Relaxed crystal structures

LaFe3(BO3)4 (R32), relaxed in r2SCAN:
{"group": "R32", "cell": {"a": 9.636, "c": 7.669}, "sites": [["La", "3a", 0, 0, 0], ["Fe", "9d", 0.5508, 0, 0], ["B", "3b", 0, 0, 0.5], ["B", "9e", 0.4457, 0, 0.5], ["O", "9e", 0.589, 0, 0.5], ["O", "9e", 0.8563, 0, 0.5], ["O", "18f", 0.0265, 0.2169, 0.188]]}

La4Fe3O12 (R-3), relaxed in r2SCAN:
{"group": "R-3", "cell": {"a": 5.451, "c": 26.1}, "sites": [["La", "6c", 0, 0, 0.2881], ["La", "6c", 0, 0, 0.1316], ["Fe", "3a", 0, 0, 0], ["Fe", "6c", 0, 0, 0.4223], ["O", "18f", 0.2082, 0.3348, 0.0418], ["O", "18f", 0.4539, 0.0058, 0.1218]]}

La4Fe3O12 (P-1), relaxed in r2SCAN:
{"group": "P-1", "cell": {"a": 5.51, "b": 5.525, "c": 7.701, "alpha": 89.81, "beta": 89.54, "gamma": 90.59}, "sites": [["La", "2i", 0.9899, 0.0445, 0.237], ["La", "2i", 0.4963, 0.4705, 0.7609], ["Fe", "1d", 0.5, 0, 0], ["Fe", "1g", 0, 0.5, 0.5], ["Fe", "1f", 0.5, 0, 0.5], ["O", "2i", 0.0686, 0.4875, 0.2733], ["O", "2i", 0.5694, 0.005, 0.7541], ["O", "2i", 0.701, 0.2592, 0.0301], ["O", "2i", 0.2462, 0.2017, 0.9665], ["O", "2i", 0.7171, 0.2879, 0.4611], ["O", "2i", 0.2206, 0.2095, 0.5426]]}

LaFe5O12 (P-31m), relaxed in r2SCAN:
{"group": "P-31m", "cell": {"a": 4.814, "c": 9.382}, "sites": [["La", "1a", 0, 0, 0], ["Fe", "1b", 0, 0, 0.5], ["Fe", "4h", "1/3", "2/3", 0.2775], ["O", "6k", 0.3418, 0, 0.3805], ["O", "6k", 0.3915, 0, 0.8359]]}

La2Fe3O6(BO3)2 (R-3), relaxed in r2SCAN:
{"group": "R-3", "cell": {"a": 4.912, "c": 31.558}, "sites": [["La", "6c", 0, 0, 0.4181], ["Fe", "3a", 0, 0, 0], ["Fe", "6c", 0, 0, 0.1666], ["B", "6c", 0, 0, 0.297], ["O", "18f", 0.0007, 0.383, 0.4672], ["O", "18f", 0.0311, 0.6139, 0.3714]]}
